Relaxed structures from a DFT study of these cases:
- MoOF4 adsorbed on a full inhibitor layer of (dimethylamino)trimethylsilane (bound by SiMe3(NMe2) → SiC5H14N* + ½ H2; 2.0 per nm²) on bare W(110)
- MoOF4 adsorbed on a full inhibitor layer of (dimethylamino)trimethylsilane (bound by SiMe3(NMe2) → SiC5H14N* + ½ H2; 2.0 per nm²), less one molecule per cell, on bare W(110)
- the reaction MoOF4 → MoF4* + O* at a full inhibitor layer of (dimethylamino)trimethylsilane (bound by SiMe3(NMe2) → SiC5H14N* + ½ H2; 2.0 per nm²), less one molecule per cell, on bare W(110)

They can include metastable forms and reference structures, such as a clean host or a free molecule. Learned potentials proposed many of the starting structures, and made any amorphous part.

A slab (C15F4H42MoN3OSi3W84), relaxed in r2SCAN+rVV10 with the first 42 atoms held:
153
Lattice="12.9382 0 0 -5.9863 11.47 0 0 0 25" pbc="T T F"
W 3.862 0.273 6
W 11.586 0.819 6
W 6.373 1.365 6
W 1.159 1.912 6
W 8.883 2.458 6
W 3.669 3.004 6
W -1.545 3.55 6
W 6.179 4.096 6
W 0.965 4.643 6
W 8.69 5.189 6
W 3.476 5.735 6
W -1.738 6.281 6
W 5.986 6.827 6
W 0.772 7.374 6
W 8.497 7.92 6
W 3.283 8.466 6
W -1.931 9.012 6
W 5.793 9.558 6
W 0.579 10.104 6
W -4.635 10.651 6
W 3.09 11.197 6
W 0 0 8.235
W 7.724 0.546 8.235
W 2.51 1.092 8.235
W 10.235 1.639 8.235
W 5.021 2.185 8.235
W -0.193 2.731 8.235
W 7.531 3.277 8.235
W 2.317 3.823 8.235
W 10.042 4.37 8.235
W 4.828 4.916 8.235
W -0.386 5.462 8.235
W 7.338 6.008 8.235
W 2.124 6.554 8.235
W -3.09 7.101 8.235
W 4.635 7.647 8.235
W -0.579 8.193 8.235
W 7.145 8.739 8.235
W 1.931 9.285 8.235
W -3.283 9.832 8.235
W 4.441 10.378 8.235
W -0.772 10.924 8.235
W 5.803 9.548 10.435
W 3.864 0.273 10.482
W 11.589 0.821 10.468
W 6.372 1.382 10.462
W 1.168 1.913 10.475
W 8.889 2.46 10.485
W 3.658 2.981 10.493
W -1.536 3.571 10.466
W 6.183 4.106 10.478
W 0.959 4.637 10.479
W 8.689 5.184 10.486
W 3.468 5.724 10.464
W -1.747 6.27 10.48
W 5.978 6.823 10.459
W 0.767 7.372 10.491
W 8.488 7.903 10.474
W 3.279 8.47 10.47
W -1.94 9.009 10.462
W 0.586 10.112 10.482
W -4.622 10.671 10.486
W 3.074 11.188 10.473
W 10.287 1.644 12.614
W 5.095 2.177 12.62
W -0.191 2.684 12.624
W 4.8 4.897 12.626
W 2.125 6.538 12.61
W -3.131 7.087 12.645
W 4.588 7.664 12.581
W -0.597 8.207 12.596
W 7.111 8.76 12.593
W -3.288 9.8 12.604
W 4.431 10.343 12.611
W -0.737 10.929 12.576
W 6.952 11.438 12.617
W 7.786 0.521 12.677
W 7.573 3.252 12.674
W 2.347 3.836 12.655
W 9.991 4.384 12.712
W 7.278 6.054 12.709
W 2.526 1.076 12.844
W -0.412 5.475 12.762
W 1.878 9.246 12.801
C 9.486 0.254 14.302
C 1.385 2.681 14.392
H 4.366 10.921 14.451
H 0.278 2.936 14.567
C 8.935 3.892 14.671
H 10.028 1.132 14.758
H 7.963 3.298 14.751
H 1.887 3.628 14.76
O -0.344 5.437 14.851
H -3.462 7.578 14.881
H 4.969 0.547 15.037
H 4.938 5.567 14.954
H -2.365 9.932 14.964
N 2.869 0.432 15.136
N 7.001 6.067 15.057
H 6.75 11.111 15.096
H 9.611 3.218 15.218
H 7.483 8.139 15.187
N 1.813 9.384 15.167
H -4.132 10.055 15.19
H 6.022 4.191 15.319
H 5.759 7.761 15.28
H -0.063 8.401 15.28
H -0.143 10.176 15.311
H 2.056 7.29 15.352
H 4.182 2.064 15.465
C 5.85 5.25 15.503
H -2.17 6.565 15.54
H 3.56 8.215 15.464
C -3.169 10.479 15.487
C 4.147 0.98 15.618
C 6.755 7.428 15.587
Si 8.561 5.389 15.715
C -3.208 6.849 15.68
C 0.414 9.311 15.662
Si 2.548 10.969 15.727
H 6.748 1.239 15.764
Si 1.507 1.411 15.768
C 2.511 8.202 15.751
C 0.001 0.331 15.931
H 12.068 0.973 16.06
C 7.354 0.715 16.501
F -0.498 3.27 16.601
Mo -0.148 5.173 16.552
H 5.639 5.411 16.568
H -3.269 7.416 16.615
H -3.025 10.318 16.565
H 4.299 0.76 16.681
H 6.808 7.443 16.685
H 4.598 9.918 16.734
F 1.699 4.842 16.826
H 2.406 8.176 16.84
H 0.387 9.256 16.757
H 7.052 11.184 16.831
H 7.988 1.459 16.997
C 3.782 10.558 17.076
H 6.712 0.272 17.264
F 0.201 6.894 17.299
H 10.21 0.023 17.433
C 2.004 1.952 17.484
H 2.76 2.736 17.498
H 7.485 4.064 17.526
C 8.222 4.869 17.481
F -1.684 5.236 17.654
H 9.151 4.507 17.925
H 3.304 10.073 17.93
H 2.394 1.083 18.025
H 1.132 2.318 18.023
H 7.865 5.692 18.106

A slab (C15F4H42MoN3OSi3W84, net moment 1.3 μB), relaxed in r2SCAN+rVV10 with the first 42 atoms held:
153
Lattice="12.9382 0 0 -5.9863 11.47 0 0 0 25" pbc="T T F"
W 3.862 0.273 6
W 11.586 0.819 6
W 6.373 1.365 6
W 1.159 1.912 6
W 8.883 2.458 6
W 3.669 3.004 6
W -1.545 3.55 6
W 6.179 4.096 6
W 0.965 4.643 6
W 8.69 5.189 6
W 3.476 5.735 6
W -1.738 6.281 6
W 5.986 6.827 6
W 0.772 7.374 6
W 8.497 7.92 6
W 3.283 8.466 6
W -1.931 9.012 6
W 5.793 9.558 6
W 0.579 10.104 6
W -4.635 10.651 6
W 3.09 11.197 6
W 0 0 8.235
W 7.724 0.546 8.235
W 2.51 1.092 8.235
W 10.235 1.639 8.235
W 5.021 2.185 8.235
W -0.193 2.731 8.235
W 7.531 3.277 8.235
W 2.317 3.823 8.235
W 10.042 4.37 8.235
W 4.828 4.916 8.235
W -0.386 5.462 8.235
W 7.338 6.008 8.235
W 2.124 6.554 8.235
W -3.09 7.101 8.235
W 4.635 7.647 8.235
W -0.579 8.193 8.235
W 7.145 8.739 8.235
W 1.931 9.285 8.235
W -3.283 9.832 8.235
W 4.441 10.378 8.235
W -0.772 10.924 8.235
W 5.803 9.547 10.435
W 3.864 0.273 10.483
W 11.588 0.82 10.469
W 6.371 1.382 10.462
W 1.168 1.913 10.476
W 8.889 2.46 10.486
W 3.658 2.981 10.494
W -1.536 3.572 10.467
W 6.183 4.107 10.478
W 0.959 4.637 10.479
W 8.689 5.185 10.487
W 3.467 5.724 10.464
W -1.748 6.27 10.479
W 5.979 6.823 10.459
W 0.767 7.371 10.492
W 8.488 7.903 10.474
W 3.278 8.47 10.47
W -1.94 9.01 10.463
W 0.586 10.111 10.483
W -4.622 10.671 10.487
W 3.073 11.188 10.472
W 10.288 1.645 12.614
W 5.095 2.177 12.62
W -0.19 2.684 12.624
W 4.799 4.898 12.627
W 2.125 6.538 12.611
W -3.13 7.088 12.645
W 4.587 7.664 12.582
W -0.598 8.205 12.597
W 7.11 8.759 12.593
W -3.286 9.8 12.606
W 4.43 10.342 12.61
W -0.737 10.929 12.577
W 6.951 11.437 12.617
W 7.785 0.52 12.677
W 7.575 3.252 12.674
W 2.348 3.835 12.655
W 9.991 4.384 12.712
W 7.277 6.055 12.709
W 2.524 1.077 12.845
W -0.413 5.474 12.77
W 1.878 9.246 12.801
C 9.484 0.252 14.301
C 1.386 2.682 14.391
H 4.363 10.921 14.451
H 0.28 2.939 14.568
C 8.932 3.892 14.672
H 10.028 1.13 14.757
H 7.961 3.298 14.751
H 1.889 3.628 14.762
O -0.346 5.436 14.837
H 4.936 5.564 14.947
H -3.477 7.578 14.881
H -2.383 9.93 14.937
H 4.964 0.546 15.03
N 2.864 0.434 15.133
N 6.999 6.066 15.056
H 6.749 11.112 15.093
H 9.609 3.219 15.218
H 7.476 8.139 15.182
N 1.812 9.384 15.163
H -4.146 10.063 15.205
H 6.021 4.189 15.317
H 2.057 7.29 15.344
H 5.753 7.756 15.275
H -0.067 8.404 15.269
H -0.143 10.18 15.307
H 4.181 2.063 15.464
C 5.848 5.248 15.499
H -2.176 6.558 15.511
H 3.56 8.219 15.465
C -3.175 10.48 15.479
C 4.143 0.979 15.613
C 6.75 7.427 15.583
Si 8.558 5.389 15.717
C -3.209 6.846 15.673
C 2.51 8.202 15.748
C 0.411 9.312 15.656
Si 2.546 10.969 15.727
H 6.739 1.234 15.758
Si 1.501 1.415 15.771
C -0.002 0.33 15.929
H 12.064 0.971 16.059
C 7.35 0.716 16.495
Mo -0.148 5.172 16.55
F -0.482 3.253 16.577
H 5.634 5.41 16.562
H -3.249 7.41 16.612
H -3.003 10.313 16.551
H 4.296 0.756 16.676
H 6.802 7.443 16.681
H 0.382 9.251 16.75
H 4.592 9.917 16.74
F 1.698 4.84 16.848
H 2.398 8.172 16.835
H 7.05 11.181 16.827
H 7.983 1.465 16.984
C 3.776 10.558 17.079
H 6.713 0.275 17.264
F 0.198 6.909 17.282
H 10.203 0.022 17.439
C 2.005 1.945 17.488
H 2.765 2.724 17.505
H 7.478 4.07 17.533
C 8.218 4.872 17.484
F -1.686 5.22 17.654
H 9.147 4.508 17.925
H 3.293 10.073 17.931
H 2.391 1.07 18.023
H 1.136 2.314 18.03
H 7.867 5.698 18.107

A slab (C15F4H42MoN3OSi3W84), relaxed in r2SCAN+rVV10 with the first 42 atoms held:
153
Lattice="12.9382 0 0 -5.9863 11.47 0 0 0 25" pbc="T T F"
W 3.862 0.273 6
W 11.586 0.819 6
W 6.373 1.365 6
W 1.159 1.912 6
W 8.883 2.458 6
W 3.669 3.004 6
W -1.545 3.55 6
W 6.179 4.096 6
W 0.965 4.643 6
W 8.69 5.189 6
W 3.476 5.735 6
W -1.738 6.281 6
W 5.986 6.827 6
W 0.772 7.374 6
W 8.497 7.92 6
W 3.283 8.466 6
W -1.931 9.012 6
W 5.793 9.558 6
W 0.579 10.104 6
W -4.635 10.651 6
W 3.09 11.197 6
W 0 0 8.235
W 7.724 0.546 8.235
W 2.51 1.092 8.235
W 10.235 1.639 8.235
W 5.021 2.185 8.235
W -0.193 2.731 8.235
W 7.531 3.277 8.235
W 2.317 3.823 8.235
W 10.042 4.37 8.235
W 4.828 4.916 8.235
W -0.386 5.462 8.235
W 7.338 6.008 8.235
W 2.124 6.554 8.235
W -3.09 7.101 8.235
W 4.635 7.647 8.235
W -0.579 8.193 8.235
W 7.145 8.739 8.235
W 1.931 9.285 8.235
W -3.283 9.832 8.235
W 4.441 10.378 8.235
W -0.772 10.924 8.235
W 6.362 1.385 10.445
W 3.26 8.489 10.425
W 5.814 9.554 10.446
W 3.861 0.268 10.462
W 11.595 0.818 10.483
W 1.16 1.905 10.478
W 8.889 2.454 10.484
W 3.675 3.009 10.486
W -1.558 3.535 10.48
W 6.166 4.121 10.482
W 0.957 4.634 10.483
W 8.69 5.17 10.462
W 3.47 5.74 10.494
W -1.73 6.278 10.48
W 5.988 6.827 10.49
W 0.77 7.382 10.479
W 8.491 7.898 10.482
W -1.932 9.011 10.463
W 0.567 10.1 10.479
W -4.632 10.641 10.488
W 3.092 11.197 10.471
W 12.934 0.002 12.63
W 7.676 0.508 12.636
W 5.059 2.184 12.599
W 7.559 3.223 12.634
W 2.266 3.784 12.636
W -0.387 5.446 12.597
W -3.079 7.087 12.583
W 4.63 7.763 12.566
W -3.263 9.792 12.603
W 4.434 10.4 12.64
W -0.758 10.886 12.589
W 2.555 1.044 12.706
W 10.26 1.683 12.702
W -0.174 2.701 12.729
W 10.038 4.351 12.684
W 7.415 5.978 12.681
W 2.169 6.533 12.663
W 1.891 9.28 12.738
W 4.837 4.894 12.824
W -0.553 8.193 12.789
W 7.147 8.726 12.776
O 3.766 6.508 13.953
C 2.904 10.837 14.111
C 9.209 3.228 14.448
H 8.241 0.233 14.521
H 8.063 3.027 14.545
C 0.887 3.243 14.634
H 9.634 2.186 14.662
H 1.925 3.724 14.7
Mo 5.732 6.865 14.721
F 7.455 5.848 14.798
H 0.445 5.897 14.778
F 7.1 8.474 14.876
H 6.99 11.02 14.889
H 4.794 1.592 15.007
F 5.17 4.892 14.989
H -1.341 5.732 14.997
N -0.591 7.705 14.998
H 3.383 10.52 15.047
N 2.736 1.092 15.053
Si 1.02 8.652 15.111
H 0.306 3.983 15.187
H -3.749 10.495 15.198
H -2.021 10.905 15.195
H 3.724 2.974 15.344
C -0.444 6.285 15.308
H -2.657 7.916 15.418
C 3.874 1.913 15.531
C -3 11.206 15.563
C -0.048 0.302 15.7
H 11.862 0.656 15.685
Si 1.162 1.727 15.675
H 9.547 6.171 15.748
C -1.689 8.241 15.809
F 4.832 8.164 15.801
H -1.666 9.317 15.782
H 0.093 10.933 15.766
H 2.332 6.612 15.954
H 7.013 1.494 16.202
C 0.631 10.116 16.248
H -1.222 3.199 16.341
Si 9.325 3.792 16.307
C 2.003 7.585 16.319
H -0.275 6.1 16.376
H 4.044 1.753 16.603
H 2.902 8.129 16.606
H 1.584 10.517 16.597
H 7.051 11.179 16.611
C 9.437 5.61 16.67
H -2.991 11.18 16.664
H 8.639 1.168 16.824
H 5.943 3.652 16.776
H -1.593 7.911 16.85
C 7.714 1.717 17.021
C 10.861 2.976 16.982
H 10.78 1.892 17.064
N 7.965 3.137 17.147
H 0.081 9.795 17.137
H 8.551 5.999 17.171
H 1.386 7.442 17.214
H -2.638 5.803 17.31
C 1.437 2.219 17.469
C 6.748 3.843 17.496
H 6.909 4.919 17.527
H 2.063 3.11 17.562
H 7.282 1.311 17.945
H 0.477 2.438 17.941
H 1.901 1.416 18.048
H 11.066 3.371 17.98
H 6.402 3.525 18.489

A slab (C10F4H28MoN2OSi2W84), relaxed in r2SCAN+rVV10 with the first 42 atoms held:
132
Lattice="12.9382 0 0 -5.9863 11.47 0 0 0 25" pbc="T T F"
W 3.862 0.273 6
W 11.586 0.819 6
W 6.373 1.365 6
W 1.159 1.912 6
W 8.883 2.458 6
W 3.669 3.004 6
W -1.545 3.55 6
W 6.179 4.096 6
W 0.965 4.643 6
W 8.69 5.189 6
W 3.476 5.735 6
W -1.738 6.281 6
W 5.986 6.827 6
W 0.772 7.374 6
W 8.497 7.92 6
W 3.283 8.466 6
W -1.931 9.012 6
W 5.793 9.558 6
W 0.579 10.104 6
W -4.635 10.651 6
W 3.09 11.197 6
W 0 0 8.235
W 7.724 0.546 8.235
W 2.51 1.092 8.235
W 10.235 1.639 8.235
W 5.021 2.185 8.235
W -0.193 2.731 8.235
W 7.531 3.277 8.235
W 2.317 3.823 8.235
W 10.042 4.37 8.235
W 4.828 4.916 8.235
W -0.386 5.462 8.235
W 7.338 6.008 8.235
W 2.124 6.554 8.235
W -3.09 7.101 8.235
W 4.635 7.647 8.235
W -0.579 8.193 8.235
W 7.145 8.739 8.235
W 1.931 9.285 8.235
W -3.283 9.832 8.235
W 4.441 10.378 8.235
W -0.772 10.924 8.235
W 3.698 2.985 10.436
W -1.771 6.282 10.449
W 5.792 9.557 10.449
W 3.867 0.259 10.464
W 11.595 0.84 10.479
W 6.379 1.37 10.454
W 1.178 1.927 10.479
W 8.892 2.462 10.479
W -1.524 3.575 10.477
W 6.193 4.111 10.468
W 0.966 4.646 10.49
W 8.679 5.186 10.478
W 3.466 5.71 10.475
W 5.97 6.835 10.464
W 0.762 7.369 10.5
W 8.478 7.913 10.474
W 3.259 8.446 10.507
W -1.936 9.017 10.462
W 0.587 10.101 10.487
W -4.638 10.66 10.467
W 3.079 11.18 10.473
W 0.03 0.005 12.614
W 2.537 1.031 12.616
W 10.262 1.653 12.594
W 5.09 2.156 12.565
W 4.849 4.912 12.594
W -3.143 7.114 12.598
W 4.598 7.669 12.597
W -0.616 8.228 12.601
W 7.118 8.778 12.614
W -3.289 9.821 12.629
W 4.436 10.37 12.622
W -0.748 10.918 12.627
W 7.764 0.51 12.657
W 7.558 3.25 12.656
W 2.417 3.723 12.667
W 9.942 4.386 12.702
W -0.51 5.498 12.684
W 7.286 6.073 12.725
W -0.177 2.743 12.774
W 2.116 6.503 12.837
W 1.886 9.232 12.84
C 9.376 0.353 14.294
H 4.115 10.961 14.551
H 7.949 3.233 14.735
C 8.917 3.829 14.654
Mo 1.023 4.661 14.721
H 9.922 1.194 14.789
F 2.672 3.514 14.806
F -0.748 5.601 14.814
O 2.008 6.228 14.79
F -0.124 2.856 14.85
H 4.936 5.604 14.923
N 7.018 6.021 15.07
H 9.607 3.156 15.182
H 5.962 4.17 15.244
H -2.861 7.224 15.15
N 1.992 9.439 15.227
H 5.588 0.167 15.292
H 5.852 7.768 15.273
H 7.603 8.056 15.292
H -0.128 9.318 15.408
C 5.829 5.228 15.467
C 6.812 7.38 15.625
H 3.15 7.703 15.587
H 4.087 9.212 15.555
Si 2.104 11.218 15.578
H 0.747 7.8 15.722
H 6.466 1.589 15.808
Si 8.537 5.28 15.761
C 6.41 0.504 15.926
C 3.151 8.752 15.872
C 0.761 8.88 15.863
C -3.151 6.63 16.029
H -2.233 6.185 16.416
H 5.608 5.348 16.534
F 0.929 4.539 16.664
H 6.796 7.359 16.724
H -3.533 7.329 16.778
H 0.759 9.089 16.941
H 6.159 0.288 16.971
H 3.07 8.822 16.962
C 8.986 0.026 17.206
H 4.05 11.2 17.19
H 8.95 1.099 17.422
H 7.447 3.781 17.461
C 8.14 4.625 17.475
H 9.074 4.279 17.928
H 2.508 10.987 18.04
H 7.729 5.39 18.139

A slab (C10F4H28MoN2OSi2W84), relaxed in r2SCAN+rVV10 with the first 42 atoms held:
132
Lattice="12.9382 0 0 -5.9863 11.47 0 0 0 25" pbc="T T F"
W 3.862 0.273 6
W 11.586 0.819 6
W 6.373 1.365 6
W 1.159 1.912 6
W 8.883 2.458 6
W 3.669 3.004 6
W -1.545 3.55 6
W 6.179 4.096 6
W 0.965 4.643 6
W 8.69 5.189 6
W 3.476 5.735 6
W -1.738 6.281 6
W 5.986 6.827 6
W 0.772 7.374 6
W 8.497 7.92 6
W 3.283 8.466 6
W -1.931 9.012 6
W 5.793 9.558 6
W 0.579 10.104 6
W -4.635 10.651 6
W 3.09 11.197 6
W 0 0 8.235
W 7.724 0.546 8.235
W 2.51 1.092 8.235
W 10.235 1.639 8.235
W 5.021 2.185 8.235
W -0.193 2.731 8.235
W 7.531 3.277 8.235
W 2.317 3.823 8.235
W 10.042 4.37 8.235
W 4.828 4.916 8.235
W -0.386 5.462 8.235
W 7.338 6.008 8.235
W 2.124 6.554 8.235
W -3.09 7.101 8.235
W 4.635 7.647 8.235
W -0.579 8.193 8.235
W 7.145 8.739 8.235
W 1.931 9.285 8.235
W -3.283 9.832 8.235
W 4.441 10.378 8.235
W -0.772 10.924 8.235
W 3.694 2.991 10.437
W 5.793 9.554 10.449
W 3.866 0.263 10.465
W 11.592 0.837 10.475
W 6.377 1.369 10.457
W 1.174 1.933 10.478
W 8.888 2.462 10.481
W -1.53 3.573 10.468
W 6.191 4.11 10.464
W 0.962 4.641 10.496
W 8.682 5.182 10.471
W 3.457 5.711 10.484
W -1.763 6.291 10.464
W 5.97 6.83 10.462
W 0.766 7.374 10.521
W 8.473 7.913 10.476
W 3.263 8.453 10.493
W -1.931 9.022 10.461
W 0.582 10.098 10.49
W -4.639 10.662 10.463
W 3.078 11.182 10.474
W 0.032 0.006 12.608
W 2.543 1.054 12.604
W 10.26 1.654 12.585
W 5.093 2.158 12.577
W 4.844 4.894 12.603
W -3.175 7.096 12.577
W 4.585 7.663 12.593
W 7.117 8.785 12.608
W -3.294 9.826 12.616
W 4.436 10.365 12.617
W -0.752 10.897 12.628
W 7.758 0.511 12.658
W 7.564 3.252 12.654
W 2.404 3.738 12.719
W 9.972 4.393 12.712
W -0.466 5.429 12.691
W 7.28 6.058 12.723
W 2.15 6.529 12.745
W -0.595 8.237 12.674
W -0.197 2.74 12.761
W 1.884 9.232 12.834
C 9.4 0.352 14.279
F -0.713 6.982 14.286
H 4.149 10.962 14.532
C 8.936 3.827 14.645
H 9.962 1.203 14.747
H 7.958 3.24 14.715
O 2.404 3.724 14.691
Mo 0.74 4.471 14.815
F -0.165 2.667 14.924
H 4.953 5.577 14.946
F 1.798 6.264 14.859
N 7.031 6.011 15.071
H -3.067 7.377 15.107
H 9.609 3.146 15.183
N 2.02 9.453 15.25
H 5.991 4.154 15.265
H 5.858 7.752 15.284
H 7.607 8.05 15.285
H 5.68 0.269 15.355
C 5.854 5.212 15.484
H 3.148 7.684 15.545
H 4.114 9.165 15.518
H -0.093 9.39 15.499
C 6.823 7.37 15.627
Si 2.178 11.228 15.597
Si 8.568 5.29 15.737
H 6.621 1.647 15.883
C -3.14 6.664 15.94
H 0.742 7.873 15.853
C 3.175 8.727 15.853
C 0.799 8.953 15.947
C 6.519 0.564 15.987
H -2.144 6.248 16.098
F -0.38 5.039 16.255
H 5.647 5.337 16.554
H 6.821 7.349 16.726
H -3.411 7.253 16.823
H 3.124 8.776 16.947
H 6.274 0.345 17.033
H 0.838 9.213 17.013
H 4.167 11.144 17.153
C 3.126 11.467 17.204
H 9.112 1.069 17.431
H 7.542 3.792 17.478
C 8.219 4.649 17.468
H 9.169 4.324 17.901
H 2.647 10.963 18.048
H 7.81 5.414 18.133

A slab (C10F4H28MoN2OSi2W84), relaxed in r2SCAN+rVV10 with the first 42 atoms held:
132
Lattice="12.9382 0 0 -5.9863 11.47 0 0 0 25" pbc="T T F"
W 3.862 0.273 6
W 11.586 0.819 6
W 6.373 1.365 6
W 1.159 1.912 6
W 8.883 2.458 6
W 3.669 3.004 6
W -1.545 3.55 6
W 6.179 4.096 6
W 0.965 4.643 6
W 8.69 5.189 6
W 3.476 5.735 6
W -1.738 6.281 6
W 5.986 6.827 6
W 0.772 7.374 6
W 8.497 7.92 6
W 3.283 8.466 6
W -1.931 9.012 6
W 5.793 9.558 6
W 0.579 10.104 6
W -4.635 10.651 6
W 3.09 11.197 6
W 0 0 8.235
W 7.724 0.546 8.235
W 2.51 1.092 8.235
W 10.235 1.639 8.235
W 5.021 2.185 8.235
W -0.193 2.731 8.235
W 7.531 3.277 8.235
W 2.317 3.823 8.235
W 10.042 4.37 8.235
W 4.828 4.916 8.235
W -0.386 5.462 8.235
W 7.338 6.008 8.235
W 2.124 6.554 8.235
W -3.09 7.101 8.235
W 4.635 7.647 8.235
W -0.579 8.193 8.235
W 7.145 8.739 8.235
W 1.931 9.285 8.235
W -3.283 9.832 8.235
W 4.441 10.378 8.235
W -0.772 10.924 8.235
W -1.571 3.567 10.436
W 3.876 0.266 10.458
W 11.593 0.825 10.49
W 6.372 1.375 10.457
W 1.165 1.903 10.486
W 8.877 2.465 10.487
W 3.656 2.989 10.485
W 6.173 4.111 10.474
W 0.955 4.624 10.493
W 8.663 5.187 10.47
W 3.462 5.709 10.479
W -1.75 6.269 10.473
W 5.974 6.827 10.471
W 0.786 7.389 10.47
W 8.485 7.907 10.479
W 3.283 8.467 10.477
W -1.933 9.012 10.458
W 5.812 9.562 10.463
W 0.585 10.107 10.485
W -4.628 10.67 10.475
W 3.08 11.182 10.476
W 10.214 1.583 12.608
W 5.091 2.168 12.601
W 4.812 4.899 12.612
W -0.374 5.52 12.632
W 2.122 6.539 12.605
W -3.111 7.089 12.607
W 4.605 7.654 12.604
W -0.595 8.199 12.608
W 7.134 8.756 12.598
W -3.269 9.792 12.592
W 4.421 10.34 12.612
W -0.736 10.906 12.601
W 7.746 0.489 12.663
W 2.595 1.049 12.682
W -0.26 2.731 12.681
W 7.566 3.259 12.659
W 9.995 4.372 12.735
W 7.317 6.029 12.74
W 0.044 0.023 12.769
W 2.317 3.794 12.786
W 1.876 9.21 12.831
O -1.202 4.223 13.864
C 9.392 0.239 14.321
H 4.145 10.833 14.537
C 8.976 3.711 14.628
H 7.974 3.179 14.723
F 2.708 0.955 14.791
H 9.945 1.054 14.846
Mo 0.935 1.918 14.757
F 0.067 0.076 14.939
F 2.079 3.616 14.929
H 9.654 3.012 15.14
H 5.144 5.783 15.147
N 7.246 6.044 15.121
H -2.661 7.148 15.084
N 1.911 9.298 15.191
H 6.265 7.906 15.32
H 8.034 8.014 15.303
H 5.705 0.244 15.396
H 6.065 4.286 15.385
H 3.954 8.753 15.447
H -0.212 9.378 15.375
H 2.81 7.405 15.452
H 0.5 7.768 15.55
C 6.035 5.349 15.627
Si 2.169 11.058 15.613
Si 8.744 5.198 15.722
C 7.188 7.426 15.662
C 2.968 8.434 15.787
C 0.631 8.826 15.789
F -0.383 2.637 15.918
H -1.849 5.83 15.917
C -2.781 6.403 15.885
C 6.555 0.455 16.047
H 6.723 1.535 15.994
H 5.937 5.475 16.712
H -2.881 6.961 16.822
H 7.189 7.416 16.761
H 2.923 8.469 16.881
H 0.651 8.944 16.882
H 6.29 0.204 17.08
H 4.165 10.749 17.119
C 3.151 11.143 17.213
H 9.223 0.727 17.494
H 7.678 3.795 17.52
C 8.421 4.594 17.472
H 9.362 4.193 17.863
H 2.651 10.629 18.039
H 8.107 5.393 18.148

A slab (C10F4H28MoN2OSi2W84, net moment 0.9 μB), relaxed in r2SCAN+rVV10 with the first 42 atoms held:
132
Lattice="12.9382 0 0 -5.9863 11.47 0 0 0 25" pbc="T T F"
W 3.862 0.273 6
W 11.586 0.819 6
W 6.373 1.365 6
W 1.159 1.912 6
W 8.883 2.458 6
W 3.669 3.004 6
W -1.545 3.55 6
W 6.179 4.096 6
W 0.965 4.643 6
W 8.69 5.189 6
W 3.476 5.735 6
W -1.738 6.281 6
W 5.986 6.827 6
W 0.772 7.374 6
W 8.497 7.92 6
W 3.283 8.466 6
W -1.931 9.012 6
W 5.793 9.558 6
W 0.579 10.104 6
W -4.635 10.651 6
W 3.09 11.197 6
W 0 0 8.235
W 7.724 0.546 8.235
W 2.51 1.092 8.235
W 10.235 1.639 8.235
W 5.021 2.185 8.235
W -0.193 2.731 8.235
W 7.531 3.277 8.235
W 2.317 3.823 8.235
W 10.042 4.37 8.235
W 4.828 4.916 8.235
W -0.386 5.462 8.235
W 7.338 6.008 8.235
W 2.124 6.554 8.235
W -3.09 7.101 8.235
W 4.635 7.647 8.235
W -0.579 8.193 8.235
W 7.145 8.739 8.235
W 1.931 9.285 8.235
W -3.283 9.832 8.235
W 4.441 10.378 8.235
W -0.772 10.924 8.235
W -1.569 3.567 10.437
W 3.875 0.267 10.459
W 11.591 0.825 10.485
W 6.372 1.375 10.458
W 1.165 1.903 10.491
W 8.878 2.465 10.487
W 3.656 2.99 10.484
W 6.174 4.111 10.474
W 0.954 4.624 10.493
W 8.664 5.186 10.471
W 3.462 5.709 10.478
W -1.751 6.27 10.473
W 5.975 6.827 10.47
W 0.785 7.39 10.47
W 8.485 7.905 10.478
W 3.283 8.467 10.476
W -1.933 9.013 10.457
W 5.812 9.562 10.462
W 0.585 10.107 10.485
W -4.628 10.669 10.472
W 3.078 11.182 10.475
W 10.214 1.585 12.605
W 5.087 2.167 12.6
W 4.815 4.9 12.611
W -0.375 5.522 12.632
W 2.123 6.54 12.604
W -3.112 7.09 12.605
W 4.607 7.653 12.604
W -0.596 8.2 12.608
W 7.132 8.751 12.598
W -3.271 9.801 12.592
W 4.419 10.338 12.608
W -0.737 10.908 12.603
W 7.745 0.486 12.664
W 2.586 1.047 12.688
W -0.255 2.727 12.684
W 7.568 3.257 12.66
W 9.998 4.37 12.737
W 7.322 6.029 12.743
W 0.032 0.016 12.769
W 2.321 3.814 12.791
W 1.874 9.21 12.832
O -1.195 4.226 13.869
C 9.401 0.236 14.32
H 4.159 10.833 14.532
C 8.976 3.704 14.628
H 7.975 3.168 14.718
F 2.69 1.011 14.783
H 9.96 1.053 14.837
Mo 0.889 1.947 14.792
F 0.003 0.079 14.911
F 2.081 3.648 14.911
H 9.653 3.003 15.138
H 5.147 5.805 15.143
N 7.252 6.044 15.122
H -2.629 7.107 15.109
N 1.917 9.3 15.193
H 6.292 7.918 15.314
H 8.062 8.004 15.311
H 5.748 0.292 15.404
H 6.052 4.298 15.38
H 2.792 7.395 15.449
H 3.954 8.729 15.44
H -0.205 9.407 15.388
H 0.487 7.786 15.548
C 6.033 5.36 15.624
Si 2.196 11.055 15.626
Si 8.74 5.183 15.731
C 7.207 7.426 15.663
C 2.965 8.422 15.784
C 0.633 8.841 15.794
C -2.774 6.372 15.914
F -0.407 2.577 16.042
H -1.853 5.784 15.966
C 6.593 0.465 16.07
H 6.784 1.542 16.058
H 5.933 5.485 16.709
H -2.882 6.936 16.846
H 7.199 7.417 16.761
H 2.926 8.455 16.878
H 0.659 8.95 16.887
H 6.313 0.185 17.091
H 4.204 10.722 17.107
C 3.194 11.122 17.215
H 9.279 0.704 17.5
H 7.641 3.78 17.507
C 8.397 4.566 17.472
H 9.328 4.146 17.864
H 2.701 10.608 18.043
H 8.091 5.363 18.156
